Relaxed surfaces of GaVO3 (P63/mmc)

Miller indices refer to the conventional cell with roughly a = 3.3 Å, c = 11.8 Å. A slab's termination, or an adsorbate's site, needn't be the most stable one. Unless it was free, the lattice is the bulk crystal's, which may come from another functional.

A (0001) slab with H added as an adsorbate (8 Ga, 1 H, 24 O and 8 V atoms, net moment 17 μB), relaxed in r2SCAN+U with the first 12 atoms held:
41
Lattice="3.2122 5.5636 0 -3.2122 5.5636 0 0 0 26.1746" pbc="T T F"
O 0.075 4.797 5.299
O 0.076 10.359 5.299
Ga -1.53 4.789 6.071
Ga 1.682 4.791 6.069
O -1.545 4.762 7.875
O 1.664 4.762 7.873
O -0.006 1.907 8.061
O -0.006 7.469 8.074
V 0.027 0.131 8.922
V -1.603 2.801 8.928
V 1.601 2.799 8.916
V 0.029 5.695 8.93
O 0.005 3.774 9.889
O -1.639 6.527 9.908
O 1.613 6.554 9.923
O 0.068 9.362 9.904
Ga 0.022 3.802 11.801
O -0.023 5.645 11.787
Ga 0.024 9.357 11.823
O -0.013 0.071 11.859
Ga -1.625 6.533 11.873
Ga 1.593 6.516 11.872
O 1.625 2.838 12.032
O -1.572 2.823 12.11
O 0.063 3.915 13.775
O 0.04 9.401 13.794
O 1.545 6.448 13.862
O -1.618 6.509 13.861
V -1.568 2.846 14.388
V 1.615 2.867 14.473
V 0.002 0.049 14.899
V -0.036 5.681 14.878
O -0.151 2.077 15.686
O -0.128 7.546 15.698
O -1.372 4.539 15.798
O 1.8 4.406 15.892
Ga -0.723 3.231 17.052
Ga -0.524 8.8 17.079
O 0.956 3.116 18.035
O 0.983 8.732 18.077
H 0.917 2.934 18.979

A (0001) slab with H added as an adsorbate (8 Ga, 1 H, 24 O and 8 V atoms, net moment 17 μB), relaxed in r2SCAN+U with the first 12 atoms held:
41
Lattice="3.2122 5.5636 0 -3.2122 5.5636 0 0 0 26.1746" pbc="T T F"
O 0.075 4.797 5.299
O 0.076 10.359 5.299
Ga -1.53 4.789 6.071
Ga 1.682 4.791 6.069
O -1.545 4.762 7.875
O 1.664 4.762 7.873
O -0.006 1.907 8.061
O -0.006 7.469 8.074
V 0.027 0.131 8.922
V -1.603 2.801 8.928
V 1.601 2.799 8.916
V 0.029 5.695 8.93
O 0.031 3.835 9.811
O 0.028 9.43 9.837
O -1.653 6.479 9.909
O 1.613 6.488 9.902
O -1.594 2.864 11.738
O 1.614 2.854 11.729
Ga 0.011 3.793 11.822
O -0.015 5.642 11.833
Ga 1.585 6.573 11.842
Ga 0.005 9.348 11.805
Ga -1.604 6.572 11.88
O -0.008 0.082 12.069
O 0.05 3.8 13.782
O 1.543 6.582 13.794
O -0.029 9.299 13.779
O -1.565 6.604 13.853
V 3.154 5.617 14.516
V -1.597 2.858 14.764
V 1.615 2.929 14.765
V 0.086 5.615 14.766
O 1.643 4.743 15.634
O 0.044 1.914 15.774
O -1.578 4.769 15.756
O -0.033 7.486 15.822
H -1.665 4.784 16.713
Ga -0.007 1.922 17.565
Ga -0.011 7.501 17.611
O -1.623 7.386 18.381
O 1.608 7.621 18.361

A (0001) slab with H added as an adsorbate (8 Ga, 1 H, 24 O and 8 V atoms, net moment 17 μB), relaxed in r2SCAN+U with the first 12 atoms held:
41
Lattice="3.2122 5.5636 0 -3.2122 5.5636 0 0 0 26.1746" pbc="T T F"
O 0.075 4.797 5.299
O 0.076 10.359 5.299
Ga -1.53 4.789 6.071
Ga 1.682 4.791 6.069
O -1.545 4.762 7.875
O 1.664 4.762 7.873
O -0.006 1.907 8.061
O -0.006 7.469 8.074
V 0.027 0.131 8.922
V -1.603 2.801 8.928
V 1.601 2.799 8.916
V 0.029 5.695 8.93
O 0.042 3.845 9.827
O 0.011 9.403 9.821
O -1.625 6.489 9.918
O 1.584 6.483 9.895
O -1.602 2.851 11.718
O 1.606 2.851 11.796
Ga -0.001 3.781 11.803
Ga 1.595 6.56 11.842
Ga 0.002 9.349 11.804
O -0.015 0.073 11.897
Ga -1.618 6.557 11.925
O -0.009 5.629 11.953
O -0.038 3.661 13.811
O 1.667 6.642 13.827
O 0.028 9.316 13.771
O -1.677 6.607 13.912
V -1.6 2.823 14.721
V 1.579 2.923 14.743
V 3.124 5.593 14.75
V 0.032 5.614 14.819
O 1.73 4.64 15.719
O -0.047 1.946 15.845
O -1.674 4.642 15.799
O 0.003 7.604 15.803
H -1.716 4.612 16.76
Ga -0.043 2.058 17.626
Ga -0.043 7.643 17.599
O -1.64 7.517 18.389
O 1.559 7.83 18.383

A (0001) slab with H added as an adsorbate (8 Ga, 1 H, 24 O and 8 V atoms, net moment 16 μB), relaxed in r2SCAN+U with the first 12 atoms held:
41
Lattice="3.2122 5.5636 0 -3.2122 5.5636 0 0 0 26.1746" pbc="T T F"
O 0.075 4.797 5.299
O 0.076 10.359 5.299
Ga -1.53 4.789 6.071
Ga 1.682 4.791 6.069
O -1.545 4.762 7.875
O 1.664 4.762 7.873
O -0.006 1.907 8.061
O -0.006 7.469 8.074
V 0.027 0.131 8.922
V -1.603 2.801 8.928
V 1.601 2.799 8.916
V 0.029 5.695 8.93
O 0.02 3.84 9.788
O 0.056 9.449 9.838
O -1.657 6.467 9.904
O 1.613 6.478 9.919
O 1.623 2.859 11.622
O -1.576 2.862 11.721
Ga 0.026 3.771 11.834
O -0.032 5.607 11.843
Ga -1.6 6.581 11.844
Ga 0.017 9.333 11.797
Ga 1.559 6.57 11.858
O -0.012 0.077 12.138
O 0.106 3.687 13.802
O 1.449 6.635 13.779
O -1.57 6.701 13.79
O -0.024 9.205 13.752
V -0.006 0.052 14.368
V -1.604 2.88 14.806
V 1.618 2.854 14.817
V -0.018 5.615 14.81
O -1.617 4.721 15.429
O -0.159 1.786 15.696
O 1.762 4.865 15.694
O -0.125 7.492 15.845
Ga 2.494 6.154 17.063
Ga -0.41 7.169 17.714
O -2.223 6.212 17.964
O 1.169 6.433 18.227
H -2.352 6.069 18.913

A (0001) slab with H added as an adsorbate (8 Ga, 1 H, 24 O and 8 V atoms, net moment 15 μB), relaxed in r2SCAN+U with the first 12 atoms held:
41
Lattice="3.2122 5.5636 0 -3.2122 5.5636 0 0 0 26.1746" pbc="T T F"
O 0.075 4.797 5.299
O 0.076 10.359 5.299
Ga -1.53 4.789 6.071
Ga 1.682 4.791 6.069
O -1.545 4.762 7.875
O 1.664 4.762 7.873
O -0.006 1.907 8.061
O -0.006 7.469 8.074
V 0.027 0.131 8.922
V -1.603 2.801 8.928
V 1.601 2.799 8.916
V 0.029 5.695 8.93
O 0.014 3.84 9.786
O 0.061 9.447 9.836
O -1.657 6.465 9.9
O 1.611 6.477 9.921
O 1.623 2.861 11.604
O -1.572 2.863 11.731
Ga 0.029 3.775 11.834
O -0.035 5.612 11.842
Ga -1.602 6.584 11.842
Ga 0.018 9.331 11.795
Ga 1.56 6.57 11.86
O -0.01 0.074 12.134
O -0.033 9.205 13.748
O 0.123 3.698 13.8
O 1.456 6.63 13.781
O -1.582 6.715 13.787
V -0.003 0.049 14.373
V -1.603 2.885 14.799
V 1.615 2.852 14.815
V -0.014 5.626 14.822
O -1.609 4.722 15.402
O -0.162 1.806 15.704
O 1.785 4.878 15.714
O -0.133 7.479 15.836
Ga 2.467 6.172 17.06
Ga -0.442 7.218 17.72
O -2.246 6.074 17.907
O 1.099 6.377 18.191
H -2.324 5.831 18.838

A (0001) slab with H added as an adsorbate (8 Ga, 1 H, 24 O and 8 V atoms, net moment 17 μB), relaxed in r2SCAN+U with the first 12 atoms held:
41
Lattice="3.2122 5.5636 0 -3.2122 5.5636 0 0 0 26.1746" pbc="T T F"
O 0.075 4.797 5.299
O 0.076 10.359 5.299
Ga -1.53 4.789 6.071
Ga 1.682 4.791 6.069
O -1.545 4.762 7.875
O 1.664 4.762 7.873
O -0.006 1.907 8.061
O -0.006 7.469 8.074
V 0.027 0.131 8.922
V -1.603 2.801 8.928
V 1.601 2.799 8.916
V 0.029 5.695 8.93
O 0.025 3.817 9.848
O 0.042 9.383 9.844
O -1.631 6.506 9.882
O 1.588 6.518 9.902
O -0.018 0.075 11.833
O 1.623 2.831 11.821
Ga 0.021 3.796 11.833
O -0.026 5.647 11.833
Ga 0.008 9.353 11.818
O -1.588 2.845 11.903
Ga -1.629 6.542 11.864
Ga 1.59 6.539 11.888
O 0.128 3.881 13.811
O -0.039 9.421 13.808
O 1.585 6.423 13.877
O -1.656 6.482 13.865
V -1.628 2.825 14.635
V 1.573 2.86 14.688
V 0.017 0.031 14.845
V -0.005 5.67 14.859
O -0.005 2.027 15.799
O -0.194 7.558 15.792
O -1.309 4.596 15.884
O 1.933 4.566 15.976
Ga -0.666 3.256 17.106
Ga -0.457 8.875 17.154
O 1.022 3.249 18.091
O 1.049 8.742 18.141
H 0.978 2.942 19.002

A (0001) slab with H added as an adsorbate (8 Ga, 1 H, 24 O and 8 V atoms, net moment 17 μB), relaxed in r2SCAN+U with the first 12 atoms held:
41
Lattice="3.2122 5.5636 0 -3.2122 5.5636 0 0 0 26.1746" pbc="T T F"
O 0.075 4.797 5.299
O 0.076 10.359 5.299
Ga -1.53 4.789 6.071
Ga 1.682 4.791 6.069
O -1.545 4.762 7.875
O 1.664 4.762 7.873
O -0.006 1.907 8.061
O -0.006 7.469 8.074
V 0.027 0.131 8.922
V -1.603 2.801 8.928
V 1.601 2.799 8.916
V 0.029 5.695 8.93
O 0.058 3.832 9.831
O -0.005 9.396 9.826
O -1.633 6.506 9.92
O 1.591 6.493 9.889
O -1.603 2.859 11.714
Ga -0.002 3.785 11.808
Ga 1.594 6.56 11.844
Ga 0.003 9.348 11.8
O -0.013 0.063 11.894
O 1.608 2.856 11.883
O -0.015 5.629 11.885
Ga -1.62 6.554 11.926
O -0.112 3.798 13.827
O 1.595 6.605 13.776
O 0.106 9.361 13.826
O -1.614 6.501 13.911
V -1.612 2.86 14.744
V 0.056 5.587 14.733
V 3.141 5.585 14.729
V 1.602 2.904 14.832
O -0.095 1.901 15.807
O -1.613 4.686 15.845
O 1.6 4.908 15.752
O 0.084 7.464 15.809
H -1.613 4.647 16.807
Ga -0.042 1.435 17.546
Ga 0.031 6.999 17.549
O -1.612 6.685 18.198
O 1.601 7.005 18.403

A (0001) slab with H added as an adsorbate (8 Ga, 1 H, 24 O and 8 V atoms, net moment 17 μB), relaxed in r2SCAN+U with the first 12 atoms held:
41
Lattice="3.2122 5.5636 0 -3.2122 5.5636 0 0 0 26.1746" pbc="T T F"
O 0.075 4.797 5.299
O 0.076 10.359 5.299
Ga -1.53 4.789 6.071
Ga 1.682 4.791 6.069
O -1.545 4.762 7.875
O 1.664 4.762 7.873
O -0.006 1.907 8.061
O -0.006 7.469 8.074
V 0.027 0.131 8.922
V -1.603 2.801 8.928
V 1.601 2.799 8.916
V 0.029 5.695 8.93
O -0.024 3.818 9.849
O 0.081 9.381 9.84
O -1.617 6.501 9.87
O 1.583 6.531 9.911
O 1.617 2.839 11.711
O -0.004 0.083 11.792
Ga 0.017 3.795 11.812
Ga -0.003 9.362 11.805
O -0.022 5.649 11.866
Ga 1.599 6.531 11.874
Ga -1.622 6.556 11.893
O -1.6 2.838 12.031
O -0.053 9.402 13.744
O 0.077 3.773 13.761
O 1.667 6.516 13.861
O -1.706 6.576 13.875
V -1.632 2.885 14.443
V 1.547 2.847 14.67
V -0.045 0.078 14.839
V 0.049 5.62 14.926
O -0.181 2.097 15.774
O -1.533 4.485 15.781
O -0.116 7.658 15.762
O 1.869 4.513 15.896
Ga -0.799 3.259 17.102
Ga -0.512 8.887 17.142
O 0.933 3.268 18.042
O 0.958 8.825 18.193
H 0.901 3.12 18.992

A (0001) slab (8 Ga, 24 O and 8 V atoms, net moment 16 μB), relaxed in r2SCAN+U with the first 12 atoms held:
40
Lattice="3.2122 5.5636 0 -3.2122 5.5636 0 0 0 26.1746" pbc="T T F"
O 0.075 4.797 5.299
O 0.076 10.359 5.299
Ga -1.53 4.789 6.071
Ga 1.682 4.791 6.069
O -1.545 4.762 7.875
O 1.664 4.762 7.873
O -0.006 1.907 8.061
O -0.006 7.469 8.074
V 0.027 0.131 8.922
V -1.603 2.801 8.928
V 1.601 2.799 8.916
V 0.029 5.695 8.93
O -0.009 3.802 9.847
O -1.627 6.512 9.869
O 1.585 6.534 9.906
O 0.085 9.381 9.854
O -0.017 0.09 11.803
O 1.637 2.845 11.765
Ga 0.027 3.79 11.814
O -0.038 5.637 11.802
Ga 0.02 9.368 11.826
Ga 1.58 6.521 11.881
Ga -1.628 6.554 11.876
O -1.582 2.828 12.044
O 0.103 3.831 13.767
O -1.67 6.539 13.846
O 0.021 9.436 13.772
O 1.546 6.442 13.857
V -1.597 2.853 14.479
V 1.583 2.869 14.669
V -0.031 0.072 14.89
V -0.04 5.687 14.898
O -0.179 2 15.666
O -1.351 4.521 15.745
O -0.136 7.555 15.692
O 1.896 4.515 15.825
Ga -0.639 3.2 17.2
Ga -0.624 8.772 17.273
O 0.958 3.127 18.005
O 0.984 8.746 18.03
